Relaxed point defects in Te4Ga2AlIn (P3m1)

Each is one defect in a periodic cell, named by the atoms that it adds and removes. Nearby atoms may have rearranged, and its site needn't be the most stable one. Unless it was free, the lattice is the bulk crystal's, which may come from another functional.

Te in place of one Al atom (Al6Ga14In7Te29, charge -3), loosely relaxed in r2SCAN+rVV10:
56
Lattice="8.247 7.1421 0 -2.0618 10.7132 0 0 0 17.3279" pbc="T T T"
Te 2.071 8.348 1.72
Te 6.194 15.469 1.733
Te 0.014 4.793 1.782
Te 4.129 4.783 1.778
Te 6.181 8.321 1.77
Te 0.014 11.901 1.811
Te 4.156 11.889 1.767
Ga -0.021 2.399 3.015
Ga 6.196 5.942 3.008
Ga 2.062 5.999 3.007
Ga -0.007 9.494 3.016
Ga 4.111 9.509 3.006
Ga 2.087 13.104 3.017
Ga 6.181 13.112 3.016
Ga 6.197 5.927 5.43
Ga 2.064 5.982 5.426
Ga 4.117 9.492 5.426
Ga 6.193 13.108 5.446
Ga -0.013 2.382 5.452
Ga -0.013 9.496 5.459
Ga 2.081 13.082 5.456
Te 0.026 4.782 6.669
Te 4.121 4.779 6.657
Te 2.075 8.332 6.712
Te 6.178 8.295 6.665
Te 0.012 11.895 6.674
Te 4.173 11.858 6.665
Te 6.181 15.463 6.727
Te -0.408 2.456 9.642
Te 2.5 13.25 9.623
Te -0.028 9.495 10.01
Te 2.079 5.758 10.344
Te 3.99 9.44 10.341
Te 6.075 5.899 10.381
Te 6.384 13.01 10.439
Al 4.083 11.993 11.224
Al 1.815 8.262 11.318
Al 6.283 8.357 11.27
Al 6.263 15.517 11.277
Al 0.288 4.154 11.507
Al 3.976 4.252 11.509
Te 2.143 2.118 12.257
In 3.937 12.089 13.922
In 6.236 15.668 13.948
In 1.935 8.382 13.96
In 6.352 8.518 13.951
In -0.086 4.737 14.073
In 4.218 4.79 14.104
In -0.018 12.258 14.908
Te 4.079 9.606 15.312
Te 6.1 13.239 15.429
Te 2.026 5.996 15.504
Te 6.241 6.157 15.513
Te 0.004 9.577 15.683
Te -0.272 2.589 15.972
Te 2.303 13.306 15.955

Te in place of one Al atom (Al6Ga14In7Te29, charge -2, atomic moments summing to 0.6 μB), loosely relaxed in r2SCAN+rVV10:
56
Lattice="8.247 7.1421 0 -2.0618 10.7132 0 0 0 17.3279" pbc="T T T"
Te 2.078 8.342 1.739
Te 6.201 15.471 1.737
Te 0.02 4.784 1.779
Te 4.137 4.779 1.77
Te 6.188 8.323 1.768
Te 0.016 11.899 1.791
Te 4.158 11.891 1.762
Ga -0.011 2.392 3.009
Ga 6.199 5.945 3.003
Ga 2.07 5.983 3.007
Ga -0.002 9.502 3.012
Ga 4.121 9.518 3.008
Ga 2.085 13.101 3.004
Ga 6.185 13.108 3.01
Ga -0.01 2.385 5.444
Ga 6.197 5.933 5.427
Ga 2.066 5.973 5.429
Ga 4.115 9.506 5.432
Ga 2.077 13.084 5.438
Ga 6.187 13.108 5.44
Ga -0.006 9.503 5.452
Te 0.023 4.779 6.666
Te 4.132 4.766 6.658
Te 2.077 8.33 6.704
Te 6.181 8.305 6.659
Te 0.014 11.898 6.665
Te 4.159 11.88 6.673
Te 6.187 15.467 6.711
Te -0.408 2.484 9.703
Te 2.385 13.179 9.831
Te -0.042 9.499 10.032
Te 2.078 5.831 10.29
Te 6.119 5.952 10.303
Te 3.997 9.473 10.307
Te 6.276 13.051 10.394
Al 1.838 8.307 11.324
Al 6.242 8.387 11.311
Al 6.257 15.543 11.314
Al 0.145 4.385 11.415
Al 4.082 11.938 11.364
Al 4.075 4.485 11.46
Te 2.078 2.165 12.137
In 1.982 8.354 13.969
In 6.299 8.456 13.992
In 4.007 12.001 14.039
In 6.219 15.615 13.977
In -0.051 4.704 14.053
In 4.212 4.748 14.096
In 0.028 12.173 14.783
Te 4.086 9.537 15.431
Te 2.04 5.957 15.486
Te 6.23 6.09 15.537
Te 6.152 13.198 15.47
Te 0.018 9.532 15.649
Te -0.21 2.533 15.896
Te 2.283 13.274 15.924

One interstitial In atom (Al16Ga32In17Te64, charge +1), relaxed in r2SCAN+rVV10:
129
Lattice="16.494 0 0 8.247 14.2842 0 0 0 17.3279" pbc="T T T"
Te 10.34 1.178 1.765
Te 14.451 1.179 1.764
Te 4.149 4.747 1.758
Te 12.401 4.745 1.77
Te 8.28 4.75 1.763
Te 16.516 4.751 1.763
Te 6.217 8.314 1.755
Te 10.338 8.308 1.763
Te 14.457 8.315 1.762
Te 18.576 8.316 1.755
Te 8.274 11.889 1.756
Te 16.514 11.894 1.758
Te 20.643 11.895 1.756
Te 2.031 1.21 1.894
Te 6.249 1.207 1.886
Te 12.391 11.84 1.883
Ga 12.399 2.364 3.004
Ga 6.217 5.938 3
Ga 10.341 5.933 3.004
Ga 14.463 5.939 3.003
Ga 18.583 5.939 3
Ga 8.277 9.504 2.997
Ga 16.522 9.509 2.998
Ga 20.647 9.507 2.985
Ga 18.585 13.078 2.999
Ga 22.706 13.078 2.999
Ga 4.143 2.418 3.063
Ga 8.366 2.418 3.062
Ga 16.419 2.423 3.069
Ga 12.396 9.409 3.059
Ga 10.292 13.063 3.057
Ga 14.493 13.06 3.057
Ga 12.4 2.366 5.433
Ga 6.221 5.939 5.43
Ga 10.34 5.934 5.433
Ga 14.46 5.934 5.433
Ga 18.582 5.939 5.43
Ga 8.277 9.503 5.427
Ga 16.522 9.507 5.427
Ga 20.648 9.507 5.411
Ga 18.59 13.08 5.427
Ga 22.706 13.078 5.429
Ga 4.148 2.381 5.482
Ga 8.298 2.381 5.484
Ga 16.482 2.391 5.491
Ga 12.399 9.484 5.481
Ga 10.325 13.074 5.476
Ga 14.472 13.071 5.476
Te 2.068 1.185 6.684
Te 6.217 1.18 6.688
Te 10.354 1.167 6.691
Te 14.434 1.162 6.701
Te 12.397 4.746 6.676
Te 4.151 4.772 6.689
Te 8.277 4.77 6.698
Te 16.518 4.776 6.705
Te 6.206 8.323 6.664
Te 10.318 8.305 6.693
Te 14.475 8.306 6.688
Te 18.586 8.324 6.662
Te 8.256 11.877 6.687
Te 12.395 11.882 6.688
Te 16.538 11.882 6.686
Te 20.644 11.881 6.665
Te 8.252 2.411 10.134
Te 16.462 2.411 10.136
Te 6.196 5.983 10.134
Te 18.517 5.986 10.134
Te 8.236 9.521 10.133
Te 12.355 9.524 10.129
Te 16.476 9.517 10.124
Te 10.289 13.112 10.144
Te 18.565 13.128 10.13
Te 22.646 13.129 10.135
Te 4.109 2.407 10.151
Te 12.357 2.406 10.18
Te 10.299 5.969 10.174
Te 14.415 5.973 10.179
Te 20.603 9.545 10.166
Te 14.427 13.109 10.155
Al 4.108 4.816 11.332
Al 8.207 11.91 11.338
Al 16.515 11.903 11.329
Al 2.026 1.22 11.362
Al 6.191 1.224 11.361
Al 10.291 1.211 11.409
Al 14.42 1.212 11.41
Al 8.233 4.778 11.408
Al 12.355 4.784 11.427
Al 16.479 4.78 11.409
Al 6.176 8.353 11.398
Al 10.296 8.354 11.405
Al 14.413 8.361 11.406
Al 18.535 8.355 11.399
Al 12.352 11.901 11.357
Al 20.603 11.931 11.401
In 1.993 1.242 14.003
In 6.219 1.244 14.002
In 4.108 4.941 13.971
In 8.101 11.848 13.978
In 16.639 11.839 13.965
In 12.351 11.861 13.997
In 10.294 1.213 14.065
In 14.414 1.215 14.065
In 8.231 4.782 14.063
In 12.353 4.784 14.077
In 16.475 4.785 14.064
In 18.536 8.35 14.057
In 6.179 8.355 14.053
In 10.293 8.35 14.06
In 14.415 8.355 14.062
In 20.607 11.933 14.056
Te 4.108 2.493 15.412
Te 10.226 13.079 15.42
Te 14.507 13.062 15.39
Te 20.606 9.545 15.541
Te 8.234 2.404 15.57
Te 12.356 2.401 15.564
Te 16.478 2.406 15.569
Te 6.169 5.98 15.558
Te 10.289 5.976 15.562
Te 14.42 5.977 15.564
Te 18.542 5.976 15.562
Te 8.232 9.542 15.562
Te 12.355 9.542 15.568
Te 16.483 9.542 15.562
Te 18.554 13.117 15.562
Te 22.666 13.118 15.56
In 4.14 0.008 17.23

One interstitial Ga atom (Al16Ga33In16Te64, charge +1), relaxed in r2SCAN+rVV10:
129
Lattice="16.494 0 0 8.247 14.2842 0 0 0 17.3279" pbc="T T T"
Te 14.435 1.176 1.747
Te 8.27 4.762 1.747
Te 16.502 4.764 1.743
Te 10.319 8.31 1.749
Te 2.043 1.203 1.826
Te 6.201 1.199 1.812
Te 10.326 1.179 1.757
Te 12.39 4.745 1.758
Te 4.139 4.762 1.753
Te 6.204 8.316 1.758
Te 14.446 8.32 1.752
Te 18.569 8.32 1.759
Te 8.253 11.887 1.75
Te 12.374 11.88 1.812
Te 16.508 11.894 1.76
Te 20.634 11.892 1.759
Ga 4.127 2.418 3.027
Ga 8.323 2.416 3.01
Ga 12.389 2.367 2.996
Ga 16.424 2.422 3.017
Ga 6.211 5.94 2.999
Ga 10.335 5.936 2.994
Ga 14.448 5.943 2.995
Ga 18.57 5.942 2.997
Ga 12.377 9.444 3.011
Ga 8.266 9.506 2.996
Ga 16.511 9.509 2.996
Ga 20.639 9.508 2.994
Ga 10.283 13.074 3.017
Ga 14.466 13.077 3.018
Ga 18.579 13.081 2.998
Ga 22.694 13.082 2.998
Ga 4.141 2.383 5.449
Ga 8.277 2.376 5.439
Ga 12.396 2.367 5.426
Ga 16.488 2.381 5.444
Ga 6.218 5.936 5.428
Ga 10.337 5.934 5.424
Ga 14.456 5.936 5.425
Ga 18.578 5.938 5.427
Ga 8.274 9.504 5.425
Ga 12.387 9.5 5.44
Ga 16.518 9.508 5.425
Ga 20.646 9.504 5.422
Ga 10.314 13.077 5.441
Ga 14.461 13.079 5.442
Ga 18.584 13.079 5.426
Ga 22.702 13.077 5.428
Te 2.065 1.184 6.661
Te 6.205 1.183 6.665
Te 10.332 1.177 6.668
Te 14.44 1.169 6.679
Te 12.393 4.747 6.669
Te 4.146 4.764 6.678
Te 8.275 4.755 6.678
Te 16.512 4.759 6.679
Te 6.209 8.318 6.666
Te 10.323 8.309 6.675
Te 14.453 8.317 6.667
Te 18.577 8.321 6.665
Te 8.258 11.88 6.678
Te 12.384 11.89 6.662
Te 16.52 11.889 6.672
Te 20.638 11.883 6.667
Te 4.107 2.414 10.202
Te 8.24 2.418 10.191
Te 12.354 2.417 10.207
Te 16.469 2.418 10.195
Te 6.181 5.99 10.19
Te 10.295 5.983 10.201
Te 14.413 5.984 10.207
Te 18.529 5.99 10.191
Te 8.232 9.541 10.184
Te 12.354 9.545 10.19
Te 16.477 9.54 10.181
Te 20.602 9.557 10.207
Te 10.292 13.126 10.202
Te 14.418 13.123 10.208
Te 18.551 13.134 10.18
Te 22.654 13.132 10.19
Al 2.032 1.23 11.429
Al 6.18 1.231 11.427
Al 10.291 1.222 11.444
Al 14.412 1.224 11.446
Al 4.106 4.809 11.406
Al 8.233 4.795 11.445
Al 16.474 4.796 11.447
Al 6.17 8.366 11.443
Al 10.291 8.362 11.444
Al 14.414 8.366 11.444
Al 18.536 8.367 11.444
Al 8.218 11.926 11.403
Al 12.35 11.921 11.429
Al 16.496 11.923 11.397
Al 20.598 11.94 11.442
Al 12.351 4.796 11.452
In 16.592 11.866 14.042
In 2.004 1.234 14.078
In 6.203 1.238 14.074
In 10.29 1.227 14.099
In 14.409 1.229 14.1
In 8.234 4.792 14.1
In 12.351 4.794 14.105
In 16.471 4.794 14.102
In 4.106 4.906 14.054
In 6.167 8.368 14.099
In 10.291 8.358 14.099
In 14.411 8.363 14.1
In 18.535 8.363 14.101
In 8.127 11.874 14.05
In 12.348 11.894 14.077
In 20.598 11.937 14.098
Te 4.106 2.46 15.531
Te 10.246 13.099 15.54
Te 14.472 13.091 15.516
Te 8.234 2.416 15.61
Te 12.352 2.412 15.6
Te 16.469 2.416 15.608
Te 6.174 5.99 15.6
Te 10.29 5.984 15.602
Te 14.417 5.987 15.6
Te 18.534 5.986 15.605
Te 8.233 9.55 15.604
Te 12.351 9.548 15.609
Te 16.475 9.548 15.608
Te 20.6 9.557 15.593
Te 18.543 13.131 15.601
Te 22.661 13.131 15.598
Ga 4.122 0.019 17.215

One interstitial Ga atom (Al16Ga33In16Te64, charge +2, atomic moments summing to 0.7 μB), relaxed in r2SCAN+rVV10:
129
Lattice="16.494 0 0 8.247 14.2842 0 0 0 17.3279" pbc="T T T"
Te 2.078 1.199 1.827
Te 6.198 1.186 1.765
Te 10.302 1.186 1.764
Te 14.417 1.199 1.835
Te 4.132 4.77 1.765
Te 8.255 4.76 1.768
Te 12.374 4.772 1.763
Te 16.501 4.764 1.772
Te 6.185 8.322 1.765
Te 10.32 8.328 1.764
Te 14.438 8.331 1.769
Te 18.564 8.333 1.77
Te 8.249 11.878 1.834
Te 12.377 11.904 1.771
Te 16.502 11.904 1.767
Te 20.621 11.901 1.77
Ga 4.188 2.414 3.019
Ga 8.251 2.381 3.003
Ga 12.309 2.416 3.02
Ga 16.496 2.411 3.037
Ga 6.196 5.947 3.004
Ga 10.314 5.952 3.003
Ga 14.438 5.955 3.006
Ga 18.564 5.956 3.006
Ga 8.25 9.449 3.025
Ga 12.38 9.52 3.004
Ga 16.501 9.523 3
Ga 20.624 9.519 3.006
Ga 10.337 13.078 3.036
Ga 14.444 13.089 3.005
Ga 18.559 13.091 3.006
Ga 22.657 13.076 3.038
Ga 8.254 2.383 5.438
Ga 6.193 5.949 5.439
Ga 10.315 5.951 5.439
Ga 14.435 5.955 5.44
Ga 18.566 5.956 5.44
Ga 12.376 9.521 5.439
Ga 16.501 9.525 5.435
Ga 20.625 9.519 5.44
Ga 14.443 13.096 5.439
Ga 18.56 13.096 5.44
Ga 4.137 2.385 5.452
Ga 12.367 2.387 5.452
Ga 16.499 2.399 5.464
Ga 8.253 9.51 5.457
Ga 10.33 13.084 5.463
Ga 22.671 13.086 5.464
Te 2.068 1.191 6.674
Te 6.197 1.191 6.679
Te 10.309 1.19 6.68
Te 14.434 1.193 6.675
Te 4.132 4.765 6.681
Te 8.254 4.761 6.676
Te 12.374 4.765 6.681
Te 16.5 4.78 6.686
Te 6.187 8.324 6.683
Te 10.319 8.326 6.682
Te 14.44 8.336 6.671
Te 18.56 8.336 6.673
Te 8.252 11.899 6.676
Te 12.392 11.897 6.686
Te 16.5 11.902 6.673
Te 20.61 11.895 6.688
Te 4.128 2.389 10.177
Te 8.241 2.384 10.194
Te 12.354 2.387 10.183
Te 16.487 2.384 10.185
Te 6.18 5.949 10.196
Te 10.3 5.95 10.198
Te 14.414 5.959 10.171
Te 18.561 5.961 10.172
Te 8.237 9.51 10.18
Te 12.363 9.511 10.174
Te 16.486 9.524 10.196
Te 20.61 9.513 10.175
Te 10.302 13.093 10.187
Te 14.436 13.103 10.174
Te 18.539 13.102 10.176
Te 22.67 13.095 10.181
Al 2.066 1.199 11.405
Al 6.18 1.192 11.431
Al 10.3 1.191 11.433
Al 14.416 1.196 11.41
Al 4.116 4.763 11.432
Al 8.24 4.761 11.44
Al 12.366 4.763 11.433
Al 16.488 4.78 11.385
Al 6.174 8.33 11.432
Al 10.302 8.333 11.431
Al 14.423 8.331 11.431
Al 18.551 8.333 11.431
Al 8.236 11.892 11.406
Al 12.377 11.896 11.385
Al 16.487 11.908 11.43
Al 20.6 11.898 11.389
In 16.487 4.879 14.035
In 12.467 11.846 14.035
In 20.518 11.854 14.04
In 2.088 1.214 14.055
In 6.178 1.196 14.088
In 10.299 1.196 14.089
In 14.392 1.211 14.061
In 4.12 4.761 14.089
In 8.24 4.762 14.094
In 12.36 4.763 14.09
In 6.181 8.328 14.087
In 10.298 8.332 14.088
In 14.425 8.331 14.091
In 18.549 8.336 14.09
In 8.235 11.865 14.057
In 16.49 11.906 14.088
Te 16.491 2.436 15.513
Te 10.346 13.07 15.506
Te 22.638 13.076 15.528
Te 4.119 2.383 15.592
Te 8.24 2.38 15.587
Te 12.36 2.384 15.592
Te 6.177 5.953 15.586
Te 10.305 5.955 15.587
Te 14.422 5.951 15.593
Te 18.555 5.954 15.587
Te 8.239 9.519 15.591
Te 12.361 9.52 15.59
Te 16.488 9.526 15.583
Te 20.616 9.523 15.586
Te 14.431 13.099 15.587
Te 18.55 13.1 15.589
Ga 0.007 0 17.215
